Relaxed structures from a DFT study of these cases:
- tetrakis(dimethylamido)hafnium adsorbed on a full inhibitor layer of methoxytrimethylsilane (bound by SiMe3(OMe) → SiC4H11O* + ½ H2; 2.5 per nm²) on bare Ru(0001)
- the reaction Hf(NMe2)4 → C8H23HfN4* + H* (by C-H scission; Hf(NMe2)4 = tetrakis(dimethylamido)hafnium) at a full inhibitor layer of methoxytrimethylsilane (bound by SiMe3(OMe) → SiC4H11O* + ½ H2; 2.5 per nm²) on bare Ru(0001)
- the reaction [C3H9OSi]* + Hf(NMe2)4 → NMe2* + [C3H9OSi]Hf(NMe2)3* (Hf(NMe2)4 = tetrakis(dimethylamido)hafnium) at a full inhibitor layer of methoxytrimethylsilane (bound by SiMe3(OMe) → SiC4H11O* + ½ H2; 2.5 per nm²) on bare Ru(0001)
- the reaction Hf(NMe2)4 → Hf(NMe2)3* + NMe2* (Hf(NMe2)4 = tetrakis(dimethylamido)hafnium) at a full inhibitor layer of methoxytrimethylsilane (bound by SiMe3(OMe) → SiC4H11O* + ½ H2; 2.5 per nm²) on bare Ru(0001)
- tetrakis(dimethylamido)hafnium adsorbed on a full inhibitor layer of methoxytrimethylsilane (bound by SiMe3(OMe) → SiC4H11O* + ½ H2; 2.5 per nm²), less one molecule per cell, on bare Ru(0001)
- the reaction Hf(NMe2)4 → C8H23HfN4* + H* (by C-H scission; Hf(NMe2)4 = tetrakis(dimethylamido)hafnium) at a full inhibitor layer of methoxytrimethylsilane (bound by SiMe3(OMe) → SiC4H11O* + ½ H2; 2.5 per nm²), less one molecule per cell, on bare Ru(0001)
- the reaction Hf(NMe2)4 → Hf(NMe2)3* + NMe2* (Hf(NMe2)4 = tetrakis(dimethylamido)hafnium) at a full inhibitor layer of methoxytrimethylsilane (bound by SiMe3(OMe) → SiC4H11O* + ½ H2; 2.5 per nm²), less one molecule per cell, on bare Ru(0001)
- the reaction [C3H9OSi]* + Hf(NMe2)4 → NMe2* + [C3H9OSi]Hf(NMe2)3* (Hf(NMe2)4 = tetrakis(dimethylamido)hafnium) at a full inhibitor layer of methoxytrimethylsilane (bound by SiMe3(OMe) → SiC4H11O* + ½ H2; 2.5 per nm²), less one molecule per cell, on bare Ru(0001)

They can include metastable forms and reference structures, such as a clean host or a free molecule. Learned potentials proposed many of the starting structures, and made any amorphous part.

A slab (C20H57HfN4O3Ru100Si3), relaxed in r2SCAN+rVV10 with the first 50 atoms held:
188
Lattice="13.485 0 0 -6.7425 11.6784 0 0 0 27.5" pbc="T T F"
Ru 0 1.557 6
Ru 2.697 1.557 6
Ru 5.394 1.557 6
Ru 8.091 1.557 6
Ru 10.788 1.557 6
Ru -1.349 3.893 6
Ru 1.348 3.893 6
Ru 4.045 3.893 6
Ru 6.742 3.893 6
Ru 9.439 3.893 6
Ru -2.697 6.229 6
Ru 0 6.229 6
Ru 2.697 6.229 6
Ru 5.394 6.229 6
Ru 8.091 6.229 6
Ru -4.046 8.564 6
Ru -1.349 8.564 6
Ru 1.348 8.564 6
Ru 4.045 8.564 6
Ru 6.742 8.564 6
Ru -5.394 10.9 6
Ru -2.697 10.9 6
Ru 0 10.9 6
Ru 2.697 10.9 6
Ru 5.394 10.9 6
Ru 1.348 0.779 8.126
Ru 4.045 0.779 8.126
Ru 6.742 0.779 8.126
Ru 9.439 0.779 8.126
Ru 12.136 0.779 8.126
Ru 0 3.114 8.126
Ru 2.697 3.114 8.126
Ru 5.394 3.114 8.126
Ru 8.091 3.114 8.126
Ru 10.788 3.114 8.126
Ru -1.349 5.45 8.126
Ru 1.348 5.45 8.126
Ru 4.045 5.45 8.126
Ru 6.742 5.45 8.126
Ru 9.439 5.45 8.126
Ru -2.697 7.786 8.126
Ru 0 7.786 8.126
Ru 2.697 7.786 8.126
Ru 5.394 7.786 8.126
Ru 8.091 7.786 8.126
Ru -4.046 10.121 8.126
Ru -1.349 10.121 8.126
Ru 1.348 10.121 8.126
Ru 4.045 10.121 8.126
Ru 6.742 10.121 8.126
Ru 8.071 1.549 10.21
Ru -0.001 1.559 10.247
Ru 5.391 1.565 10.243
Ru 4.049 3.886 10.234
Ru 0.004 6.23 10.249
Ru 2.682 6.238 10.238
Ru 5.408 6.237 10.248
Ru 8.102 6.228 10.196
Ru 1.35 8.544 10.248
Ru 6.745 8.55 10.247
Ru -1.34 8.568 10.234
Ru -5.389 10.913 10.228
Ru -0.004 10.915 10.247
Ru 5.381 10.907 10.24
Ru 2.706 1.566 10.258
Ru 10.782 1.556 10.265
Ru -1.349 3.893 10.254
Ru 1.346 3.898 10.267
Ru 6.739 3.891 10.26
Ru 9.439 3.892 10.264
Ru -2.696 6.219 10.252
Ru -4.048 8.561 10.254
Ru 4.049 8.568 10.263
Ru -2.688 10.908 10.264
Ru 2.713 10.917 10.266
Ru 1.379 0.82 12.276
Ru 4.067 0.771 12.316
Ru 12.187 0.782 12.335
Ru 0.024 3.137 12.296
Ru 2.665 3.084 12.305
Ru 8.105 3.106 12.33
Ru 10.804 3.18 12.313
Ru -1.35 5.423 12.297
Ru 6.71 5.421 12.327
Ru 1.321 5.47 12.304
Ru 4.038 5.467 12.289
Ru 9.409 5.451 12.287
Ru -2.708 7.74 12.28
Ru 2.694 7.796 12.292
Ru 5.37 7.808 12.35
Ru 8.082 7.819 12.33
Ru -4.055 10.117 12.288
Ru 1.395 10.108 12.268
Ru 4.033 10.104 12.299
Ru 6.769 10.124 12.267
Ru 6.696 0.772 12.376
Ru -0.008 7.823 12.368
Ru -1.31 10.083 12.357
Ru 9.499 0.762 12.497
Ru 5.333 3.127 12.621
C 8.031 1.446 13.757
C 5.441 4.823 13.834
C 7.944 9.193 14.029
H 8.11 2.61 14.061
H 4.386 5.314 14.074
N -0.699 8.926 14.07
H 7.195 10.07 14.142
H -2.447 7.664 14.3
H -4.589 9.636 14.415
H 1.14 9.95 14.432
O 12.196 0.609 14.533
Si 10.494 0.911 14.637
O 5.614 7.828 14.723
H 7.802 1.067 14.762
H 5.915 5.012 14.802
H -2.748 11.074 14.791
H 2.831 0.714 14.93
Si 4.893 2.636 14.89
H 2.765 4.01 14.894
C -1.732 8.292 14.88
H 10.846 3.391 15.003
H 3.622 7.435 14.983
C 0.269 9.54 14.972
H 0.668 0.775 15.071
H 8.204 5.928 15.099
H -0.245 2.293 15.182
C -0.298 1.21 15.347
Si 7.143 8.161 15.35
H -2.334 9.031 15.422
C 3.593 0.151 15.476
H 3.361 10.281 15.476
H -0.178 10.385 15.521
C 10.434 2.554 15.581
C 3.338 3.449 15.64
H -1.285 7.589 15.599
C 4.516 7.563 15.599
H 7.087 3.665 15.705
H 0.664 8.804 15.689
H 9.409 2.825 15.843
O 4.657 1.032 15.871
C 8.041 6.632 15.919
C 3.239 11.279 15.903
H 2.655 2.715 16.075
C 6.335 2.991 16.116
H 4.689 6.643 16.17
H 2.195 11.389 16.21
H 6.909 2.08 16.343
H 9.023 6.91 16.318
H 4.363 8.397 16.289
H -0.505 1 16.403
H 3.618 4.152 16.434
H -3.597 11.363 16.358
H 11.006 2.482 16.513
H 6.243 10.12 16.575
H 7.493 6.131 16.724
C 6.867 9.264 16.847
H 3.863 11.352 16.803
H 5.982 3.458 17.047
H 7.83 9.653 17.192
H -1.43 9.922 17.28
H 6.398 8.753 17.692
H -3.082 9.42 17.655
Hf 5.3 1.073 17.917
H 9.162 1.408 18.012
C -2.168 9.859 18.085
H 7.962 2.69 18.192
H 2.596 2.007 18.395
N 7.217 0.73 18.506
H 1.829 10.783 18.5
C 8.279 1.722 18.583
H 2.822 3.745 18.604
N -2.419 11.159 18.671
H -1.782 9.147 18.829
N 4.53 2.559 19.029
C 3.093 2.763 19.012
H 0.183 10.38 19.014
C 0.954 11.147 19.054
H 5.049 4.568 19.425
H -4.35 10.708 19.41
H 8.593 1.868 19.627
H 6.287 3.366 19.841
C 5.213 3.556 19.823
C -3.372 11.071 19.759
H 2.673 2.69 20.025
H 1.254 11.266 20.105
H 3.232 0.364 20.23
H -3.021 10.369 20.528
H 4.854 3.551 20.861

A slab (C20H57HfN4O3Ru100Si3), relaxed in r2SCAN+rVV10 with the first 50 atoms held:
188
Lattice="13.485 0 0 -6.7425 11.6784 0 0 0 27.5" pbc="T T F"
Ru 0 1.557 6
Ru 2.697 1.557 6
Ru 5.394 1.557 6
Ru 8.091 1.557 6
Ru 10.788 1.557 6
Ru -1.349 3.893 6
Ru 1.348 3.893 6
Ru 4.045 3.893 6
Ru 6.742 3.893 6
Ru 9.439 3.893 6
Ru -2.697 6.229 6
Ru 0 6.229 6
Ru 2.697 6.229 6
Ru 5.394 6.229 6
Ru 8.091 6.229 6
Ru -4.046 8.564 6
Ru -1.349 8.564 6
Ru 1.348 8.564 6
Ru 4.045 8.564 6
Ru 6.742 8.564 6
Ru -5.394 10.9 6
Ru -2.697 10.9 6
Ru 0 10.9 6
Ru 2.697 10.9 6
Ru 5.394 10.9 6
Ru 1.348 0.779 8.126
Ru 4.045 0.779 8.126
Ru 6.742 0.779 8.126
Ru 9.439 0.779 8.126
Ru 12.136 0.779 8.126
Ru 0 3.114 8.126
Ru 2.697 3.114 8.126
Ru 5.394 3.114 8.126
Ru 8.091 3.114 8.126
Ru 10.788 3.114 8.126
Ru -1.349 5.45 8.126
Ru 1.348 5.45 8.126
Ru 4.045 5.45 8.126
Ru 6.742 5.45 8.126
Ru 9.439 5.45 8.126
Ru -2.697 7.786 8.126
Ru 0 7.786 8.126
Ru 2.697 7.786 8.126
Ru 5.394 7.786 8.126
Ru 8.091 7.786 8.126
Ru -4.046 10.121 8.126
Ru -1.349 10.121 8.126
Ru 1.348 10.121 8.126
Ru 4.045 10.121 8.126
Ru 6.742 10.121 8.126
Ru 8.069 1.549 10.203
Ru 5.392 1.56 10.237
Ru 4.043 3.879 10.235
Ru 6.745 3.885 10.238
Ru 9.443 3.884 10.249
Ru 2.683 6.242 10.244
Ru 5.408 6.24 10.242
Ru 8.11 6.22 10.188
Ru -1.372 8.557 10.248
Ru 1.351 8.552 10.24
Ru 4.061 8.564 10.247
Ru -5.392 10.905 10.231
Ru 0.005 10.912 10.225
Ru 5.394 10.909 10.241
Ru 10.784 1.544 10.265
Ru 0.002 1.553 10.265
Ru 2.702 1.563 10.261
Ru -1.348 3.902 10.25
Ru 1.337 3.903 10.28
Ru -2.685 6.232 10.256
Ru -0.017 6.228 10.263
Ru -4.051 8.546 10.256
Ru 6.748 8.546 10.255
Ru -2.702 10.9 10.262
Ru 2.707 10.912 10.265
Ru 1.36 0.799 12.28
Ru 4.052 0.751 12.344
Ru 6.711 0.759 12.346
Ru 12.165 0.76 12.335
Ru 0.016 3.106 12.293
Ru 2.649 3.113 12.302
Ru 8.103 3.098 12.337
Ru 10.769 3.117 12.267
Ru 1.367 5.438 12.3
Ru 4.056 5.446 12.288
Ru 6.716 5.407 12.311
Ru 9.395 5.459 12.265
Ru -2.691 7.77 12.323
Ru 8.073 7.79 12.337
Ru -4.027 10.076 12.284
Ru -1.355 10.146 12.271
Ru 1.342 10.145 12.267
Ru 4.065 10.119 12.298
Ru 6.764 10.089 12.29
Ru 2.646 7.753 12.379
Ru 5.371 7.782 12.35
Ru -0.041 7.863 12.355
Ru 5.331 3.14 12.508
Ru -1.4 5.404 12.454
Ru 9.489 0.753 12.551
H 2.769 9.307 13.273
C 7.998 1.461 13.747
C 5.513 4.733 13.809
H 4.466 5.245 14.047
H 8.091 2.642 14.06
C 7.861 8.974 14.111
H 7.126 9.856 14.2
C 1.744 7.377 14.291
N 0.485 8.082 14.38
H 1.577 6.294 14.479
H -4.661 9.371 14.482
H 1.256 10.078 14.488
O 4.037 0.802 14.581
O 12.083 0.791 14.551
H 0.07 3.673 14.644
H 9.899 4.297 14.578
N -1.568 4.995 14.624
Si 10.405 0.469 14.731
H 7.733 1.118 14.748
Si 4.678 2.419 14.669
H -1.533 2.903 14.685
H 2.022 1.213 14.786
H 2.416 3.581 14.841
H 5.915 4.756 14.826
O 5.521 7.68 14.867
H -4.251 11.191 14.908
C -0.951 3.754 15.047
H -3.394 5.997 14.952
C 0.556 9.39 15.006
H -0.42 9.879 14.988
C 10.543 5.01 15.122
H 7.903 5.629 15.069
Hf -1.146 7.01 15.134
H 2.432 7.734 15.058
H 4.297 9.75 15.101
C 2.781 0.525 15.175
H -2.451 9.907 15.244
H 3.879 6.533 15.306
Si 7.078 7.937 15.445
H -6.567 11.46 15.423
C 3.27 3.38 15.502
C 13.052 0.676 15.573
H 0.214 1.554 15.552
C 3.752 10.51 15.667
H 9.538 2.611 15.831
H 3.646 4.35 15.834
C 4.618 7.131 15.828
C 7.783 6.287 15.931
H 2.776 10.11 15.929
H 6.813 2.89 15.975
H 0.902 9.297 16.044
C 9.859 1.619 16.143
C 5.928 2.261 16.087
H -0.898 3.69 16.144
H 1.016 4.833 16.052
H 6.259 1.224 16.186
H 10.503 4.768 16.195
H 2.84 0.613 16.266
N -2.427 8.101 16.328
C -2.635 9.528 16.254
H 2.898 2.861 16.39
H 8.739 6.407 16.432
H 4.117 7.932 16.38
H 5.137 6.485 16.543
H -3.67 9.786 16.514
H 12.57 0.618 16.552
H 4.279 10.688 16.611
H 9.024 1.158 16.679
H 7.115 5.804 16.651
N 0.006 6.528 16.805
H 10.67 1.739 16.869
C 1.011 5.494 16.913
H 6.207 9.763 16.895
H 5.438 2.537 17.027
H 2.024 5.923 16.993
C 6.902 8.934 17.029
H -1.988 10.088 16.955
H 7.86 9.352 17.344
C -2.91 7.605 17.603
H -2.72 6.535 17.712
H -3.986 7.782 17.731
H 0.862 4.872 17.812
H -0.435 8.328 17.822
C 0.21 7.454 17.904
H 1.254 7.81 17.93
H 6.532 8.317 17.853
H -2.413 8.108 18.445
H 0.021 6.977 18.879

A slab (C20H57HfN4O3Ru100Si3), relaxed in r2SCAN+rVV10 with the first 50 atoms held:
188
Lattice="13.485 0 0 -6.7425 11.6784 0 0 0 27.5" pbc="T T F"
Ru 0 1.557 6
Ru 2.697 1.557 6
Ru 5.394 1.557 6
Ru 8.091 1.557 6
Ru 10.788 1.557 6
Ru -1.349 3.893 6
Ru 1.348 3.893 6
Ru 4.045 3.893 6
Ru 6.742 3.893 6
Ru 9.439 3.893 6
Ru -2.697 6.229 6
Ru 0 6.229 6
Ru 2.697 6.229 6
Ru 5.394 6.229 6
Ru 8.091 6.229 6
Ru -4.046 8.564 6
Ru -1.349 8.564 6
Ru 1.348 8.564 6
Ru 4.045 8.564 6
Ru 6.742 8.564 6
Ru -5.394 10.9 6
Ru -2.697 10.9 6
Ru 0 10.9 6
Ru 2.697 10.9 6
Ru 5.394 10.9 6
Ru 1.348 0.779 8.126
Ru 4.045 0.779 8.126
Ru 6.742 0.779 8.126
Ru 9.439 0.779 8.126
Ru 12.136 0.779 8.126
Ru 0 3.114 8.126
Ru 2.697 3.114 8.126
Ru 5.394 3.114 8.126
Ru 8.091 3.114 8.126
Ru 10.788 3.114 8.126
Ru -1.349 5.45 8.126
Ru 1.348 5.45 8.126
Ru 4.045 5.45 8.126
Ru 6.742 5.45 8.126
Ru 9.439 5.45 8.126
Ru -2.697 7.786 8.126
Ru 0 7.786 8.126
Ru 2.697 7.786 8.126
Ru 5.394 7.786 8.126
Ru 8.091 7.786 8.126
Ru -4.046 10.121 8.126
Ru -1.349 10.121 8.126
Ru 1.348 10.121 8.126
Ru 4.045 10.121 8.126
Ru 6.742 10.121 8.126
Ru 5.384 1.563 10.231
Ru 8.069 1.553 10.207
Ru -1.344 3.902 10.243
Ru 4.044 3.881 10.243
Ru 6.746 3.892 10.246
Ru -2.687 6.232 10.246
Ru 2.685 6.238 10.239
Ru 5.412 6.234 10.237
Ru 8.105 6.222 10.2
Ru 1.347 8.547 10.233
Ru -5.39 10.905 10.226
Ru 0.003 10.908 10.223
Ru 2.699 10.916 10.244
Ru 0.001 1.547 10.252
Ru 10.779 1.545 10.267
Ru 2.702 1.555 10.265
Ru 1.34 3.899 10.27
Ru 9.443 3.883 10.255
Ru -0.001 6.231 10.26
Ru -4.056 8.549 10.264
Ru 6.755 8.545 10.272
Ru -1.359 8.551 10.252
Ru 4.054 8.563 10.256
Ru -2.703 10.9 10.26
Ru 5.388 10.905 10.268
Ru 1.362 10.134 12.249
Ru 4.053 0.742 12.341
Ru 1.354 0.798 12.282
Ru 6.72 0.776 12.325
Ru 12.171 0.787 12.336
Ru 0.03 3.113 12.278
Ru 2.643 3.112 12.316
Ru 8.101 3.098 12.338
Ru 10.785 3.12 12.265
Ru 1.35 5.411 12.299
Ru 6.704 5.429 12.327
Ru 4.04 5.463 12.297
Ru 9.405 5.451 12.273
Ru -2.681 7.791 12.289
Ru 2.657 7.791 12.336
Ru -4.023 10.086 12.292
Ru -1.355 10.135 12.26
Ru 4.013 10.122 12.305
Ru 6.782 10.111 12.332
Ru -1.382 5.422 12.407
Ru 5.362 7.774 12.351
Ru 8.084 7.792 12.355
Ru 0.002 7.857 12.393
Ru 5.337 3.16 12.501
Ru 9.481 0.741 12.559
H 5.355 9.446 13.289
C 7.985 1.466 13.748
C 5.483 4.756 13.824
H 8.107 2.643 14.061
H 4.437 5.261 14.076
C 7.967 8.948 14.168
H 7.304 9.88 14.241
H 11.268 3.089 14.428
H 9.656 4.879 14.378
C 1.977 7.799 14.353
N 0.578 8.219 14.412
O 4.328 0.736 14.537
O 12.087 0.905 14.528
N -1.73 5.143 14.518
H -4.535 9.318 14.516
H 1.154 10.261 14.521
Si 10.427 0.493 14.735
H 7.697 1.125 14.746
Si 4.714 2.419 14.65
H -0.488 3.44 14.677
H 2.071 6.726 14.654
H 2.272 3.186 14.756
H 5.909 4.787 14.832
H -3.285 6.55 14.758
H -0.567 9.947 14.817
C -1.504 3.771 14.933
C -3.072 5.496 14.93
H 2.599 8.386 15.029
C 0.437 9.551 14.98
H 0.477 1.415 15.142
O 5.601 7.696 15.069
H -2.195 8.589 15.104
Hf -0.14 6.389 15.214
H 4.285 9.758 15.206
H 2.429 0.356 15.292
H -3.176 10.672 15.258
C 3.472 0.063 15.444
C 3.152 3.147 15.416
H 7.965 5.657 15.399
C -0.345 0.765 15.458
H 3.899 6.648 15.479
H 6.761 11.414 15.489
Si 7.161 8.01 15.575
C 3.803 10.577 15.741
H 9.526 2.642 15.834
H 3.322 4.171 15.758
H 6.89 2.946 15.865
H -1.677 3.64 16.012
H 10.264 5.264 15.992
C 4.694 7.156 16.018
C 9.831 1.64 16.137
C 5.937 2.474 16.107
H 0.646 9.534 16.06
H 2.817 10.25 16.076
C 7.847 6.394 16.192
C -2.222 8.417 16.189
H 2.874 2.55 16.29
H 3.773 0.28 16.476
H 12.804 1.059 16.459
H 6.151 1.462 16.464
H -3.266 8.184 16.456
H 8.976 1.172 16.635
N -1.325 7.355 16.58
H 4.259 7.951 16.632
H 4.383 10.794 16.646
H 0.38 3.429 16.746
N 0.931 5.463 16.694
H 5.175 6.426 16.677
H 8.791 6.525 16.718
H -1.969 9.365 16.688
H 10.616 1.735 16.895
H 5.496 3.029 16.94
H 7.144 5.99 16.927
H 1.827 7.352 17.023
H 6.426 9.956 16.985
C 7.09 9.1 17.105
H -5.399 9.481 17.349
C 0.795 4.202 17.39
C 1.764 6.358 17.477
H 2.79 5.971 17.576
H 1.77 3.842 17.742
C -1.5 7.062 17.986
H 6.742 8.529 17.971
H -2.546 6.793 18.208
H 0.15 4.293 18.28
H -0.868 6.232 18.296
H 1.368 6.492 18.495
H -1.26 7.933 18.615

A slab (C12H33O3Ru100Si3), relaxed in r2SCAN+rVV10 with the first 50 atoms held:
151
Lattice="13.485 0 0 -6.7425 11.6784 0 0 0 25" pbc="T T F"
Ru 0 1.557 6
Ru 2.697 1.557 6
Ru 5.394 1.557 6
Ru 8.091 1.557 6
Ru 10.788 1.557 6
Ru -1.349 3.893 6
Ru 1.348 3.893 6
Ru 4.045 3.893 6
Ru 6.742 3.893 6
Ru 9.439 3.893 6
Ru -2.697 6.229 6
Ru 0 6.229 6
Ru 2.697 6.229 6
Ru 5.394 6.229 6
Ru 8.091 6.229 6
Ru -4.046 8.564 6
Ru -1.349 8.564 6
Ru 1.348 8.564 6
Ru 4.045 8.564 6
Ru 6.742 8.564 6
Ru -5.394 10.9 6
Ru -2.697 10.9 6
Ru 0 10.9 6
Ru 2.697 10.9 6
Ru 5.394 10.9 6
Ru 1.348 0.779 8.126
Ru 4.045 0.779 8.126
Ru 6.742 0.779 8.126
Ru 9.439 0.779 8.126
Ru 12.136 0.779 8.126
Ru 0 3.114 8.126
Ru 2.697 3.114 8.126
Ru 5.394 3.114 8.126
Ru 8.091 3.114 8.126
Ru 10.788 3.114 8.126
Ru -1.349 5.45 8.126
Ru 1.348 5.45 8.126
Ru 4.045 5.45 8.126
Ru 6.742 5.45 8.126
Ru 9.439 5.45 8.126
Ru -2.697 7.786 8.126
Ru 0 7.786 8.126
Ru 2.697 7.786 8.126
Ru 5.394 7.786 8.126
Ru 8.091 7.786 8.126
Ru -4.046 10.121 8.126
Ru -1.349 10.121 8.126
Ru 1.348 10.121 8.126
Ru 4.045 10.121 8.126
Ru 6.742 10.121 8.126
Ru 8.066 1.546 10.212
Ru 0 1.556 10.248
Ru 5.391 1.559 10.241
Ru 4.044 3.887 10.246
Ru 6.746 3.892 10.246
Ru 2.683 6.237 10.244
Ru 8.106 6.229 10.193
Ru 6.744 8.549 10.248
Ru -5.388 10.914 10.23
Ru 0.008 10.905 10.241
Ru 5.379 10.905 10.238
Ru 2.705 1.557 10.27
Ru 10.78 1.555 10.266
Ru -1.35 3.893 10.251
Ru 1.341 3.898 10.263
Ru 9.443 3.893 10.26
Ru -2.694 6.227 10.252
Ru -0.002 6.225 10.254
Ru 5.407 6.239 10.251
Ru -4.044 8.554 10.255
Ru -1.35 8.565 10.255
Ru 1.351 8.557 10.251
Ru 4.048 8.565 10.266
Ru -2.694 10.895 10.258
Ru 2.704 10.91 10.263
Ru 4.061 0.733 12.34
Ru 1.356 0.81 12.277
Ru 12.176 0.78 12.335
Ru 0.002 3.132 12.291
Ru 2.647 3.108 12.319
Ru 8.107 3.114 12.328
Ru 10.805 3.173 12.308
Ru 6.713 5.419 12.321
Ru -1.354 5.45 12.31
Ru 1.32 5.46 12.301
Ru 4.042 5.47 12.302
Ru 9.423 5.459 12.287
Ru -2.664 7.755 12.302
Ru -0.001 7.796 12.306
Ru 2.669 7.807 12.297
Ru 8.088 7.815 12.327
Ru -4.043 10.083 12.305
Ru -1.317 10.104 12.289
Ru 1.35 10.077 12.301
Ru 4.019 10.106 12.3
Ru 6.767 10.123 12.266
Ru 6.731 0.762 12.357
Ru 5.375 7.805 12.357
Ru 9.487 0.763 12.488
Ru 5.333 3.16 12.506
C 8.031 1.471 13.752
C 5.486 4.759 13.827
C 7.942 9.174 14.018
H 8.113 2.646 14.055
H 4.448 5.266 14.09
H 7.188 10.044 14.142
H -4.595 9.607 14.416
O 12.182 0.614 14.518
O 4.332 0.745 14.52
Si 10.468 0.852 14.65
Si 4.666 2.428 14.656
H 2.213 3.196 14.667
O 5.602 7.829 14.68
H 7.791 1.112 14.759
H 5.94 4.795 14.823
H 0.664 0.889 14.988
H 8.113 5.847 15.033
H 3.608 7.428 14.956
H 10.673 3.336 15.096
H -0.334 2.348 15.156
C -0.316 1.262 15.307
Si 7.139 8.115 15.329
H 3.498 10.171 15.34
H -2.693 10.57 15.33
C 3.061 3.135 15.371
C -2.999 11.603 15.515
H -4.092 11.669 15.478
C 4.514 7.517 15.56
C 10.35 2.449 15.654
H 3.215 4.147 15.754
C 3.228 11.126 15.799
H 6.815 3.02 15.855
C 8.014 6.562 15.853
H 9.323 2.628 15.978
H 2.149 11.101 15.97
C 5.889 2.501 16.108
H 4.695 6.568 16.074
H 2.725 2.508 16.206
H 9.023 6.813 16.194
H 4.378 8.312 16.296
H -0.474 1.027 16.365
H 6.159 1.493 16.437
H 4.092 0.235 16.505
H 10.967 2.38 16.555
H 6.255 10.055 16.594
H 7.495 6.083 16.69
C 6.875 9.189 16.841
H 3.729 11.208 16.77
H 5.441 3.018 16.961
H 7.84 9.56 17.198
H 6.405 8.658 17.672
